Relaxed structures from a DFT study of these cases:
- the reaction OH* + BuSH → SBu* + H2O (BuSH = butanethiol) on Cu2O(100) with 5.6 bridging OH per nm² (a model of copper's native oxide)
- the reaction BuSH → SBu* + H* (by S-H scission; BuSH = butanethiol) on Cu2O(100) with 5.6 bridging OH per nm² (a model of copper's native oxide)
- butanethiol adsorbed on Cu2O(100) with 5.6 bridging OH per nm² (a model of copper's native oxide)

They can include metastable forms and reference structures, such as a clean host or a free molecule. Learned potentials proposed many of the starting structures, and made any amorphous part.

A slab (C4Cu64H26O40S), relaxed in r2SCAN+rVV10 with the first 56 atoms held:
135
Lattice="11.9648 0 0 0 11.9648 0 0 0 30" pbc="T T F"
H 2.984 0.804 6.008
H 8.967 0.816 6.012
H 5.975 3.802 6.002
H 11.955 3.81 6.005
H 2.991 6.791 6.003
H 8.97 6.787 6
H -0.001 9.783 6.015
H 5.982 9.79 6.003
O 5.976 2.989 6.521
O 11.957 2.994 6.521
O 2.989 5.976 6.522
O 8.971 5.975 6.521
O 5.98 8.975 6.521
O 11.962 8.967 6.53
O 2.984 11.954 6.526
O 8.966 11.963 6.525
Cu 1.565 0.014 7.71
Cu 4.402 0.014 7.711
Cu 7.549 0.019 7.712
Cu 10.384 0.017 7.71
Cu 1.411 3.013 7.706
Cu 4.558 3.011 7.706
Cu 7.394 3.013 7.707
Cu 10.54 3.014 7.707
Cu 1.57 6.001 7.706
Cu 4.406 5.999 7.708
Cu 7.552 5.999 7.706
Cu 10.388 6.001 7.708
Cu 1.416 8.988 7.714
Cu 4.563 8.997 7.706
Cu 7.397 8.995 7.708
Cu 10.542 8.988 7.713
O 5.975 0.001 8.656
O 2.984 2.988 8.651
O 8.967 2.99 8.653
O 5.98 5.982 8.652
O 11.962 5.983 8.652
O 2.992 8.972 8.655
O 8.968 8.971 8.656
O 11.957 11.963 8.655
Cu 2.983 1.487 9.714
Cu 5.978 1.505 9.71
Cu 8.969 1.488 9.714
Cu 11.958 1.503 9.708
Cu 2.985 4.491 9.708
Cu 5.98 4.481 9.716
Cu 8.97 4.493 9.71
Cu 11.96 4.482 9.714
Cu 2.989 7.469 9.715
Cu 5.978 7.486 9.708
Cu 8.969 7.469 9.718
Cu 11.961 7.485 9.71
Cu 2.986 10.476 9.71
Cu 5.977 10.464 9.718
Cu 8.969 10.476 9.71
Cu 11.958 10.46 9.715
O 0.011 2.989 10.789
O 5.976 2.992 10.791
O 2.999 5.977 10.789
O 8.956 5.977 10.793
O 5.982 8.971 10.789
O 11.954 8.97 10.796
O 2.962 11.962 10.789
O 8.985 11.961 10.791
Cu 4.463 0.017 11.847
Cu 1.498 5.978 11.849
Cu 10.464 5.972 11.846
Cu 7.487 0.011 11.854
Cu 1.501 2.986 11.871
Cu 4.495 2.995 11.879
Cu 7.471 2.979 11.859
Cu 10.483 2.968 11.862
Cu 4.482 5.975 11.878
Cu 7.477 5.973 11.886
Cu 1.485 8.972 11.868
Cu 4.493 8.97 11.865
Cu 7.47 8.969 11.869
Cu 10.464 8.969 11.876
Cu 1.485 11.954 11.882
Cu 10.47 11.952 11.877
O 5.972 0.046 12.893
O 8.975 2.947 12.915
O 2.999 2.985 12.942
O 11.963 5.975 12.91
O 2.993 8.974 12.924
O 8.963 8.964 12.942
O 5.977 5.979 12.95
O 11.96 11.947 12.957
Cu 5.988 7.582 13.847
Cu 5.969 10.439 13.834
Cu 2.998 1.413 13.887
Cu 8.986 1.388 13.885
Cu 0.014 1.563 13.89
Cu 6 1.594 13.878
Cu 0.015 4.399 13.859
Cu 6.002 4.403 13.893
Cu 9.058 4.518 13.857
Cu 2.937 4.554 13.895
Cu 2.91 7.405 13.874
Cu 9.056 7.373 13.858
Cu 11.961 7.546 13.868
Cu 11.953 10.371 13.9
Cu 3.001 10.542 13.879
Cu 8.985 10.535 13.893
O 9.127 5.94 15.035
O 2.77 5.984 15.032
O 5.969 9.022 15.018
O 6.008 2.99 15.088
O 11.943 2.992 15.061
O 11.899 8.948 15.077
O 8.955 11.947 15.087
O 2.961 11.956 15.068
H 9.989 5.94 15.473
H 6.798 9.041 15.517
H 0.784 3.002 15.593
H 6.845 2.98 15.57
H 0.731 8.939 15.621
H 9.77 11.948 15.605
H 3.761 11.958 15.607
H 3.473 6.032 15.712
H 6.741 5.98 16.079
H 8.224 7.994 16.355
H 5.078 7.869 16.592
C 6.51 6.011 17.149
S 4.872 6.788 17.374
C 8.014 8.059 17.433
H 6.359 4.98 17.477
H 7.16 8.732 17.573
H 9.486 9.621 17.749
H 8.52 6.014 17.826
C 7.643 6.665 17.924
H 10.108 7.99 17.987
C 9.236 8.632 18.136
H 7.389 6.703 18.989
H 9.065 8.722 19.211

A slab (C4Cu64H26O40S), relaxed in r2SCAN+rVV10 with the first 56 atoms held:
135
Lattice="11.9648 0 0 0 11.9648 0 0 0 30" pbc="T T F"
H 2.984 0.804 6.008
H 8.967 0.816 6.012
H 5.975 3.802 6.002
H 11.955 3.81 6.005
H 2.991 6.791 6.003
H 8.97 6.787 6
H -0.001 9.783 6.015
H 5.982 9.79 6.003
O 5.976 2.989 6.521
O 11.957 2.994 6.521
O 2.989 5.976 6.522
O 8.971 5.975 6.521
O 5.98 8.975 6.521
O 11.962 8.967 6.53
O 2.984 11.954 6.526
O 8.966 11.963 6.525
Cu 1.565 0.014 7.71
Cu 4.402 0.014 7.711
Cu 7.549 0.019 7.712
Cu 10.384 0.017 7.71
Cu 1.411 3.013 7.706
Cu 4.558 3.011 7.706
Cu 7.394 3.013 7.707
Cu 10.54 3.014 7.707
Cu 1.57 6.001 7.706
Cu 4.406 5.999 7.708
Cu 7.552 5.999 7.706
Cu 10.388 6.001 7.708
Cu 1.416 8.988 7.714
Cu 4.563 8.997 7.706
Cu 7.397 8.995 7.708
Cu 10.542 8.988 7.713
O 5.975 0.001 8.656
O 2.984 2.988 8.651
O 8.967 2.99 8.653
O 5.98 5.982 8.652
O 11.962 5.983 8.652
O 2.992 8.972 8.655
O 8.968 8.971 8.656
O 11.957 11.963 8.655
Cu 2.983 1.487 9.714
Cu 5.978 1.505 9.71
Cu 8.969 1.488 9.714
Cu 11.958 1.503 9.708
Cu 2.985 4.491 9.708
Cu 5.98 4.481 9.716
Cu 8.97 4.493 9.71
Cu 11.96 4.482 9.714
Cu 2.989 7.469 9.715
Cu 5.978 7.486 9.708
Cu 8.969 7.469 9.718
Cu 11.961 7.485 9.71
Cu 2.986 10.476 9.71
Cu 5.977 10.464 9.718
Cu 8.969 10.476 9.71
Cu 11.958 10.46 9.715
O 5.985 2.99 10.794
O 11.958 2.989 10.787
O 2.99 5.977 10.788
O 8.981 5.977 10.795
O 5.991 8.971 10.79
O 11.945 8.969 10.793
O 3.016 11.963 10.79
O 8.93 11.963 10.787
Cu 1.51 11.937 11.837
Cu 10.435 11.934 11.835
Cu 4.494 0.001 11.884
Cu 7.46 -0.001 11.889
Cu 1.494 2.982 11.851
Cu 4.496 2.985 11.871
Cu 7.472 2.999 11.876
Cu 10.468 2.991 11.866
Cu 1.5 5.987 11.864
Cu 4.484 5.981 11.858
Cu 7.492 5.976 11.871
Cu 10.478 5.982 11.866
Cu 1.481 8.98 11.857
Cu 4.501 8.986 11.863
Cu 7.474 8.954 11.878
Cu 10.46 8.953 11.88
O 2.991 2.982 12.925
O 8.973 2.999 12.938
O 0.011 5.994 12.937
O 5.984 5.979 12.921
O 2.993 9.012 12.909
O 11.954 11.897 12.863
O 5.977 0.003 12.972
O 8.965 8.946 12.952
Cu 0.009 1.504 13.798
Cu 0.016 4.386 13.834
Cu 2.993 4.571 13.847
Cu 2.986 7.436 13.845
Cu 2.982 1.417 13.884
Cu 8.999 1.419 13.873
Cu 5.98 1.584 13.904
Cu 5.975 4.416 13.882
Cu 9.062 4.555 13.911
Cu 9.042 7.382 13.914
Cu 5.993 7.545 13.877
Cu 0.004 7.585 13.868
Cu 0.004 10.369 13.874
Cu 5.999 10.384 13.9
Cu 8.983 10.53 13.879
Cu 2.984 10.566 13.885
O 0.036 2.923 14.973
O 2.933 6.008 15.019
O 2.922 0.009 15.082
O 5.937 3.01 15.08
O 9.065 5.966 15.089
O 5.968 8.955 15.072
O 11.928 8.982 15.088
O 8.972 11.96 15.05
H 0.885 2.897 15.435
H 3.715 0.016 15.632
H 6.742 3.019 15.613
H 3.717 6.016 15.583
H 9.883 5.987 15.623
H 6.778 8.945 15.596
H 0.759 8.988 15.633
H 9.783 11.951 15.573
H 0.823 6.141 16.041
H 2.002 4.261 16.552
H 3.674 2.405 16.752
S 11.847 6.195 17.009
H 11.531 3.812 17.148
H 1.268 2.002 17.411
C 1.66 4.117 17.585
C 0.197 4.522 17.684
C 3.37 2.272 17.795
C 1.913 2.669 17.996
H 3.54 1.229 18.067
H 2.273 4.793 18.19
H 4.034 2.889 18.406
H 11.834 4.56 18.724
H 1.623 2.526 19.043

A slab (C4Cu64H26O40S), relaxed in r2SCAN+rVV10 with the first 56 atoms held:
135
Lattice="11.9648 0 0 0 11.9648 0 0 0 30" pbc="T T F"
H 2.984 0.804 6.008
H 8.967 0.816 6.012
H 5.975 3.802 6.002
H 11.955 3.81 6.005
H 2.991 6.791 6.003
H 8.97 6.787 6
H -0.001 9.783 6.015
H 5.982 9.79 6.003
O 5.976 2.989 6.521
O 11.957 2.994 6.521
O 2.989 5.976 6.522
O 8.971 5.975 6.521
O 5.98 8.975 6.521
O 11.962 8.967 6.53
O 2.984 11.954 6.526
O 8.966 11.963 6.525
Cu 1.565 0.014 7.71
Cu 4.402 0.014 7.711
Cu 7.549 0.019 7.712
Cu 10.384 0.017 7.71
Cu 1.411 3.013 7.706
Cu 4.558 3.011 7.706
Cu 7.394 3.013 7.707
Cu 10.54 3.014 7.707
Cu 1.57 6.001 7.706
Cu 4.406 5.999 7.708
Cu 7.552 5.999 7.706
Cu 10.388 6.001 7.708
Cu 1.416 8.988 7.714
Cu 4.563 8.997 7.706
Cu 7.397 8.995 7.708
Cu 10.542 8.988 7.713
O 5.975 0.001 8.656
O 2.984 2.988 8.651
O 8.967 2.99 8.653
O 5.98 5.982 8.652
O 11.962 5.983 8.652
O 2.992 8.972 8.655
O 8.968 8.971 8.656
O 11.957 11.963 8.655
Cu 2.983 1.487 9.714
Cu 5.978 1.505 9.71
Cu 8.969 1.488 9.714
Cu 11.958 1.503 9.708
Cu 2.985 4.491 9.708
Cu 5.98 4.481 9.716
Cu 8.97 4.493 9.71
Cu 11.96 4.482 9.714
Cu 2.989 7.469 9.715
Cu 5.978 7.486 9.708
Cu 8.969 7.469 9.718
Cu 11.961 7.485 9.71
Cu 2.986 10.476 9.71
Cu 5.977 10.464 9.718
Cu 8.969 10.476 9.71
Cu 11.958 10.46 9.715
O 6.008 2.991 10.791
O 11.921 2.99 10.784
O 2.986 5.976 10.787
O 8.982 5.978 10.795
O 5.979 8.971 10.79
O 11.96 8.969 10.794
O 2.975 11.961 10.792
O 8.979 11.962 10.79
Cu 1.462 2.958 11.832
Cu 4.501 2.962 11.838
Cu 4.49 5.972 11.848
Cu 4.475 0.005 11.859
Cu 7.49 0.01 11.866
Cu 7.486 2.991 11.884
Cu 10.453 2.99 11.887
Cu 1.496 5.982 11.866
Cu 7.492 5.976 11.871
Cu 10.467 5.988 11.879
Cu 1.492 8.977 11.865
Cu 4.487 8.981 11.862
Cu 7.471 8.971 11.863
Cu 10.473 8.966 11.874
Cu 1.488 11.944 11.876
Cu 10.462 11.946 11.876
O 5.983 0.032 12.915
O 2.98 2.918 12.863
O 0.004 5.992 12.941
O 5.986 5.976 12.923
O 2.993 8.991 12.929
O 8.968 8.966 12.929
O 11.957 11.937 12.946
O 8.97 2.993 12.97
Cu 3.007 4.493 13.793
Cu 3.013 7.383 13.825
Cu 2.993 1.391 13.876
Cu 8.987 1.41 13.9
Cu 0.006 1.554 13.875
Cu 5.977 1.59 13.886
Cu 0.024 4.411 13.873
Cu 5.977 4.41 13.881
Cu 8.969 4.573 13.905
Cu 8.963 7.403 13.888
Cu 0.066 7.549 13.914
Cu 5.973 7.56 13.853
Cu 0.043 10.374 13.911
Cu 5.965 10.421 13.852
Cu 8.98 10.534 13.882
Cu 2.994 10.577 13.866
O 11.956 2.984 15.047
O 3.043 5.918 14.959
O 5.901 8.994 15.027
O 2.952 0.005 15.09
O 5.917 3.001 15.079
O 8.921 5.995 15.085
O 0.043 8.961 15.09
O 8.952 11.947 15.073
H 3.895 5.895 15.416
H 3.75 0.01 15.634
H 0.8 2.973 15.575
H 6.711 3.009 15.628
H 9.725 6.003 15.619
H 0.848 8.985 15.644
H 6.681 9.001 15.596
H 9.76 11.937 15.6
H 3.686 9.14 16.036
H 4.94 7.303 16.599
H 6.621 5.45 16.786
S 2.781 9.191 17.037
H 2.493 6.801 17.1
H 4.2 5.007 17.365
C 4.566 7.12 17.615
C 3.096 7.504 17.675
C 6.289 5.285 17.816
C 4.823 5.662 17.987
H 6.46 4.234 18.06
H 5.148 7.783 18.264
H 6.93 5.887 18.464
H 2.73 7.512 18.704
H 4.505 5.483 19.02

A slab (C4Cu64H26O40S), relaxed in r2SCAN+rVV10 with the first 56 atoms held:
135
Lattice="11.9648 0 0 0 11.9648 0 0 0 30" pbc="T T F"
H 2.984 0.804 6.008
H 8.967 0.816 6.012
H 5.975 3.802 6.002
H 11.955 3.81 6.005
H 2.991 6.791 6.003
H 8.97 6.787 6
H -0.001 9.783 6.015
H 5.982 9.79 6.003
O 5.976 2.989 6.521
O 11.957 2.994 6.521
O 2.989 5.976 6.522
O 8.971 5.975 6.521
O 5.98 8.975 6.521
O 11.962 8.967 6.53
O 2.984 11.954 6.526
O 8.966 11.963 6.525
Cu 1.565 0.014 7.71
Cu 4.402 0.014 7.711
Cu 7.549 0.019 7.712
Cu 10.384 0.017 7.71
Cu 1.411 3.013 7.706
Cu 4.558 3.011 7.706
Cu 7.394 3.013 7.707
Cu 10.54 3.014 7.707
Cu 1.57 6.001 7.706
Cu 4.406 5.999 7.708
Cu 7.552 5.999 7.706
Cu 10.388 6.001 7.708
Cu 1.416 8.988 7.714
Cu 4.563 8.997 7.706
Cu 7.397 8.995 7.708
Cu 10.542 8.988 7.713
O 5.975 0.001 8.656
O 2.984 2.988 8.651
O 8.967 2.99 8.653
O 5.98 5.982 8.652
O 11.962 5.983 8.652
O 2.992 8.972 8.655
O 8.968 8.971 8.656
O 11.957 11.963 8.655
Cu 2.983 1.487 9.714
Cu 5.978 1.505 9.71
Cu 8.969 1.488 9.714
Cu 11.958 1.503 9.708
Cu 2.985 4.491 9.708
Cu 5.98 4.481 9.716
Cu 8.97 4.493 9.71
Cu 11.96 4.482 9.714
Cu 2.989 7.469 9.715
Cu 5.978 7.486 9.708
Cu 8.969 7.469 9.718
Cu 11.961 7.485 9.71
Cu 2.986 10.476 9.71
Cu 5.977 10.464 9.718
Cu 8.969 10.476 9.71
Cu 11.958 10.46 9.715
O 5.994 2.991 10.792
O 11.938 2.99 10.786
O 2.984 5.977 10.787
O 8.957 5.977 10.796
O 0.01 8.97 10.792
O 5.963 8.971 10.791
O 2.99 11.961 10.79
O 8.992 11.963 10.791
Cu 1.472 2.963 11.844
Cu 7.471 8.969 11.842
Cu 10.472 8.965 11.848
Cu 4.49 0.002 11.854
Cu 7.5 0.012 11.861
Cu 4.495 2.974 11.852
Cu 7.479 2.998 11.876
Cu 10.461 2.992 11.878
Cu 1.49 5.974 11.857
Cu 4.469 5.978 11.87
Cu 7.466 5.976 11.875
Cu 10.453 5.976 11.867
Cu 1.494 8.977 11.879
Cu 4.483 8.969 11.883
Cu 1.516 11.948 11.887
Cu 10.483 11.96 11.871
O 5.993 0.033 12.913
O 2.981 2.933 12.89
O 5.963 5.984 12.94
O 11.961 5.968 12.924
O 8.971 8.968 12.905
O 0.016 11.955 12.944
O 8.971 2.998 12.953
O 2.987 8.979 12.952
Cu 2.941 4.507 13.825
Cu 3.059 1.388 13.875
Cu 8.983 1.418 13.888
Cu 0.012 1.56 13.891
Cu 6.005 1.597 13.876
Cu 0.006 4.396 13.872
Cu 5.983 4.418 13.894
Cu 8.976 4.573 13.896
Cu 2.927 7.378 13.853
Cu 8.975 7.397 13.863
Cu 11.906 7.532 13.885
Cu 6.075 7.57 13.86
Cu 6.077 10.423 13.853
Cu 11.879 10.384 13.885
Cu 8.988 10.545 13.852
Cu 3.09 10.564 13.875
O 2.87 5.926 14.998
O 6.14 9.004 15.032
O 11.734 8.955 15.031
O 3.157 -0.001 15.097
O 5.954 3 15.08
O 11.938 2.983 15.067
O 8.932 5.996 15.074
O 8.945 11.952 15.056
H 4.034 0.025 15.503
H 3.668 5.915 15.543
H 6.994 9.003 15.486
H 0.777 2.993 15.6
H 6.761 3.005 15.61
H 9.739 6.009 15.604
H 9.749 11.943 15.59
H 0.469 8.996 15.716
H 3.668 8.849 15.979
H 5.153 6.92 16.367
H 2.09 10.81 16.649
C 3.524 8.942 17.06
H 2.784 6.952 17.349
C 4.941 6.891 17.446
H 4.299 9.609 17.444
S 1.889 9.692 17.379
H 4.22 4.838 17.477
H 5.955 4.995 17.738
C 3.603 7.576 17.721
H 5.748 7.475 17.9
C 4.989 5.455 17.95
H 3.457 7.675 18.802
H 4.823 5.412 19.029

A slab (C4Cu64H26O40S), relaxed in r2SCAN+rVV10 with the first 56 atoms held:
135
Lattice="11.9648 0 0 0 11.9648 0 0 0 30" pbc="T T F"
H 2.984 0.804 6.008
H 8.967 0.816 6.012
H 5.975 3.802 6.002
H 11.955 3.81 6.005
H 2.991 6.791 6.003
H 8.97 6.787 6
H -0.001 9.783 6.015
H 5.982 9.79 6.003
O 5.976 2.989 6.521
O 11.957 2.994 6.521
O 2.989 5.976 6.522
O 8.971 5.975 6.521
O 5.98 8.975 6.521
O 11.962 8.967 6.53
O 2.984 11.954 6.526
O 8.966 11.963 6.525
Cu 1.565 0.014 7.71
Cu 4.402 0.014 7.711
Cu 7.549 0.019 7.712
Cu 10.384 0.017 7.71
Cu 1.411 3.013 7.706
Cu 4.558 3.011 7.706
Cu 7.394 3.013 7.707
Cu 10.54 3.014 7.707
Cu 1.57 6.001 7.706
Cu 4.406 5.999 7.708
Cu 7.552 5.999 7.706
Cu 10.388 6.001 7.708
Cu 1.416 8.988 7.714
Cu 4.563 8.997 7.706
Cu 7.397 8.995 7.708
Cu 10.542 8.988 7.713
O 5.975 0.001 8.656
O 2.984 2.988 8.651
O 8.967 2.99 8.653
O 5.98 5.982 8.652
O 11.962 5.983 8.652
O 2.992 8.972 8.655
O 8.968 8.971 8.656
O 11.957 11.963 8.655
Cu 2.983 1.487 9.714
Cu 5.978 1.505 9.71
Cu 8.969 1.488 9.714
Cu 11.958 1.503 9.708
Cu 2.985 4.491 9.708
Cu 5.98 4.481 9.716
Cu 8.97 4.493 9.71
Cu 11.96 4.482 9.714
Cu 2.989 7.469 9.715
Cu 5.978 7.486 9.708
Cu 8.969 7.469 9.718
Cu 11.961 7.485 9.71
Cu 2.986 10.476 9.71
Cu 5.977 10.464 9.718
Cu 8.969 10.476 9.71
Cu 11.958 10.46 9.715
O 5.972 2.99 10.791
O 11.934 2.989 10.787
O 3.007 5.977 10.788
O 9.012 5.978 10.793
O 5.955 8.971 10.792
O 11.956 8.97 10.792
O 3.002 11.962 10.787
O 8.948 11.962 10.791
Cu 4.514 5.976 11.844
Cu 1.509 11.962 11.85
Cu 10.451 -0.001 11.851
Cu 1.455 2.995 11.866
Cu 4.475 2.979 11.858
Cu 7.461 2.997 11.867
Cu 10.438 2.993 11.859
Cu 1.534 5.971 11.883
Cu 7.522 5.98 11.866
Cu 10.51 5.978 11.868
Cu 1.472 8.955 11.882
Cu 4.47 8.974 11.879
Cu 7.452 8.964 11.857
Cu 10.453 8.964 11.855
Cu 4.479 11.957 11.881
Cu 7.463 11.959 11.878
O 0.004 0.006 12.894
O 2.966 2.986 12.91
O 8.951 3.005 12.942
O 0.043 5.962 12.947
O 6.014 5.98 12.912
O 2.971 8.959 12.948
O 8.952 8.964 12.918
O 5.969 11.955 12.953
Cu 11.816 4.364 13.842
Cu 2.964 1.425 13.87
Cu 8.945 1.416 13.869
Cu 11.854 1.55 13.874
Cu 6.006 1.571 13.887
Cu 6.036 4.406 13.862
Cu 3.144 4.544 13.855
Cu 9.011 4.576 13.9
Cu 3.15 7.383 13.869
Cu 9.012 7.401 13.885
Cu 6.025 7.55 13.867
Cu 11.849 7.556 13.855
Cu 6.002 10.379 13.894
Cu 11.882 10.414 13.854
Cu 2.954 10.54 13.881
Cu 8.948 10.542 13.861
O 2.884 0.008 15.046
O 11.622 2.958 15.032
O 3.257 5.954 15.049
O 11.708 8.996 15.011
O 6.004 2.999 15.063
O 9.013 5.996 15.085
O 5.997 8.953 15.074
O 8.895 11.957 15.051
H 4.132 5.94 15.461
H 3.659 0.001 15.622
H 6.822 2.992 15.574
H 9.832 6.012 15.602
H 0.47 8.961 15.644
H 6.818 8.957 15.582
H 9.7 11.958 15.585
H 0.317 3.012 15.735
H 1.185 5.572 15.792
H 2.183 7.867 16.384
H 3.887 9.711 16.608
S 0.354 5.645 16.852
C 1.906 7.918 17.445
H 1.024 8.565 17.533
C 3.51 9.86 17.625
H 2.679 10.568 17.577
C 1.552 6.519 17.92
H 2.446 5.895 17.976
H 3.911 7.829 18.211
C 3.068 8.53 18.221
H 4.31 10.316 18.212
H 1.098 6.538 18.913
H 2.784 8.658 19.271

A slab (C4Cu64H26O40S), relaxed in r2SCAN+rVV10 with the first 56 atoms held:
135
Lattice="11.9648 0 0 0 11.9648 0 0 0 30" pbc="T T F"
H 2.984 0.804 6.008
H 8.967 0.816 6.012
H 5.975 3.802 6.002
H 11.955 3.81 6.005
H 2.991 6.791 6.003
H 8.97 6.787 6
H -0.001 9.783 6.015
H 5.982 9.79 6.003
O 5.976 2.989 6.521
O 11.957 2.994 6.521
O 2.989 5.976 6.522
O 8.971 5.975 6.521
O 5.98 8.975 6.521
O 11.962 8.967 6.53
O 2.984 11.954 6.526
O 8.966 11.963 6.525
Cu 1.565 0.014 7.71
Cu 4.402 0.014 7.711
Cu 7.549 0.019 7.712
Cu 10.384 0.017 7.71
Cu 1.411 3.013 7.706
Cu 4.558 3.011 7.706
Cu 7.394 3.013 7.707
Cu 10.54 3.014 7.707
Cu 1.57 6.001 7.706
Cu 4.406 5.999 7.708
Cu 7.552 5.999 7.706
Cu 10.388 6.001 7.708
Cu 1.416 8.988 7.714
Cu 4.563 8.997 7.706
Cu 7.397 8.995 7.708
Cu 10.542 8.988 7.713
O 5.975 0.001 8.656
O 2.984 2.988 8.651
O 8.967 2.99 8.653
O 5.98 5.982 8.652
O 11.962 5.983 8.652
O 2.992 8.972 8.655
O 8.968 8.971 8.656
O 11.957 11.963 8.655
Cu 2.983 1.487 9.714
Cu 5.978 1.505 9.71
Cu 8.969 1.488 9.714
Cu 11.958 1.503 9.708
Cu 2.985 4.491 9.708
Cu 5.98 4.481 9.716
Cu 8.97 4.493 9.71
Cu 11.96 4.482 9.714
Cu 2.989 7.469 9.715
Cu 5.978 7.486 9.708
Cu 8.969 7.469 9.718
Cu 11.961 7.485 9.71
Cu 2.986 10.476 9.71
Cu 5.977 10.464 9.718
Cu 8.969 10.476 9.71
Cu 11.958 10.46 9.715
O 5.983 2.991 10.789
O 11.94 2.99 10.79
O 2.995 5.976 10.789
O 8.941 5.977 10.794
O 0.046 8.97 10.79
O 5.997 8.971 10.79
O 2.969 11.961 10.789
O 8.961 11.963 10.79
Cu 10.448 5.975 11.847
Cu 7.512 8.973 11.834
Cu 7.469 0.008 11.864
Cu 10.457 0.001 11.857
Cu 1.476 2.976 11.853
Cu 4.487 2.978 11.851
Cu 7.459 2.995 11.882
Cu 10.451 2.992 11.874
Cu 1.497 5.974 11.856
Cu 4.468 5.993 11.891
Cu 7.458 5.973 11.885
Cu 1.542 8.962 11.864
Cu 4.529 8.964 11.894
Cu 10.519 8.972 11.857
Cu 4.454 11.947 11.869
Cu 1.479 11.958 11.865
O 11.948 0 12.932
O 2.988 2.955 12.905
O 8.954 2.999 12.948
O 11.951 5.972 12.905
O 3.032 8.955 12.948
O 9.013 8.98 12.904
O 5.961 11.963 12.917
O 5.964 5.996 12.962
Cu 9.054 10.557 13.85
Cu 2.934 1.402 13.881
Cu 9.011 1.423 13.886
Cu 5.912 1.559 13.875
Cu 11.958 1.578 13.873
Cu 5.909 4.41 13.886
Cu 11.963 4.401 13.859
Cu 2.926 4.515 13.866
Cu 9.019 4.574 13.886
Cu 2.901 7.374 13.887
Cu 9.055 7.404 13.852
Cu 0.032 7.545 13.856
Cu 6.182 7.58 13.866
Cu 0.023 10.381 13.866
Cu 6.163 10.407 13.861
Cu 2.904 10.537 13.876
O 5.805 2.977 15.049
O 2.767 5.924 15.04
O 6.385 9.002 15.042
O 11.93 2.995 15.063
O 9.052 6.003 15.064
O 0.026 8.959 15.054
O 2.77 11.955 15.056
O 9.031 11.959 15.059
H 7.307 9.021 15.335
H 9.89 5.993 15.545
H 0.868 8.964 15.527
H 9.858 0.006 15.557
H 0.784 2.996 15.575
H 6.563 2.98 15.646
H 3.517 5.966 15.646
H 3.492 11.909 15.696
H 5.579 6.65 16.257
H 7.316 4.812 16.606
S 3.745 8.912 16.673
C 5.391 6.716 17.338
H 2.699 8.404 17.35
H 5.924 8.794 17.504
H 4.535 6.067 17.564
C 7.027 4.808 17.661
C 5.061 8.155 17.691
H 6.201 4.104 17.796
H 7.455 6.9 17.891
C 6.624 6.213 18.084
H 7.879 4.445 18.238
H 4.785 8.262 18.742
H 6.435 6.246 19.163
